Relaxed structures: BaMoF6

Films of BaMoF6 with (11-20) faces were cut to different thicknesses. Each has the bulk's composition, and bare surfaces. Indices refer to the conventional cell of the ordered crystal (R-3). On the cubic axes of the simpler crystal in which Mo and Ba aren't told apart, (11-20) is of the type {110}. The in-plane lattice was held at the bulk's, and all atoms relaxed.

The (11-20) surface of BaMoF6 (R-3), 15.9 Å film, spin-polarized, relaxed in r2SCAN:
40
Lattice="9.0894 0.0812 0 0.0442 6.3914 0 0 0 28.6162" pbc="T T F"
F 9.065 4.562 6.571
F 0.011 1.656 6.825
F 2.032 3.208 7.935
F 7.047 3.239 7.943
Mo 9.083 3.259 7.901
Ba 4.539 3.328 8.435
F 9.072 4.683 9.274
F 9.098 2.072 9.49
F 4.56 5.625 9.45
F 4.464 1.873 10.381
Ba 9.07 0.081 11.08
F 6.471 0.09 11.156
F 2.624 6.357 11.234
Mo 4.526 0.051 11.269
F 4.636 4.622 12.096
F 9.005 4.57 12.867
F 4.538 0.917 12.997
F 9.073 1.825 13.024
F 2.02 3.247 14.204
Mo 0.022 3.196 14.308
Ba 4.567 3.236 14.308
F 7.113 3.226 14.412
F 0.061 4.648 15.592
F 4.596 5.556 15.619
F 0.129 1.903 15.749
F 4.498 1.85 16.52
Mo 4.607 6.421 17.347
F 6.51 0.116 17.382
Ba 0.02 0 17.536
F 2.663 6.383 17.46
F 4.669 4.599 18.236
F 0.036 4.401 19.126
F 4.573 0.848 19.166
F 0.061 1.79 19.342
Ba 4.595 3.144 20.181
Mo 0.05 3.214 20.715
F 2.087 3.233 20.673
F 7.102 3.265 20.681
F 0.033 4.735 21.791
F 0.069 1.911 22.045

The (11-20) surface of BaMoF6 (R-3), 15.9 Å film, spin-polarized, relaxed in PBEsol:
40
Lattice="9.0252 0.0024 0 -0.0115 6.3852 0 0 0 28.6162" pbc="T T F"
F 8.992 4.527 6.641
F 9.001 1.733 6.773
F 1.992 3.19 7.948
Mo 8.999 3.187 7.928
F 6.982 3.186 7.955
Ba 4.486 3.292 8.415
F 9 4.561 9.327
F 9.008 1.933 9.437
F 4.474 5.481 9.462
F 4.458 1.766 10.273
Ba 9.009 0.004 11.131
F 6.449 0.041 11.174
F 2.533 6.374 11.233
Mo 4.497 0.019 11.256
F 4.525 4.655 12.168
F 4.512 1.006 12.949
F 8.955 4.526 12.878
F 8.985 1.759 12.984
F 1.946 3.209 14.241
Mo -0.006 3.193 14.308
Ba 4.507 3.194 14.308
F 7.068 3.179 14.376
F 0.029 4.629 15.632
F 0.058 1.862 15.738
F 4.501 5.382 15.668
F 4.488 1.733 16.448
F 6.481 0.014 17.384
F 2.565 6.346 17.442
Mo 4.517 6.369 17.36
Ba 0.005 6.384 17.485
F 4.555 4.622 18.343
F 4.54 0.907 19.154
F 0.006 4.455 19.179
F 0.014 1.827 19.289
Ba 4.528 3.095 20.201
Mo 0.014 3.201 20.688
F 2.032 3.201 20.661
F 7.022 3.197 20.668
F 0.013 4.655 21.843
F 0.022 1.861 21.975
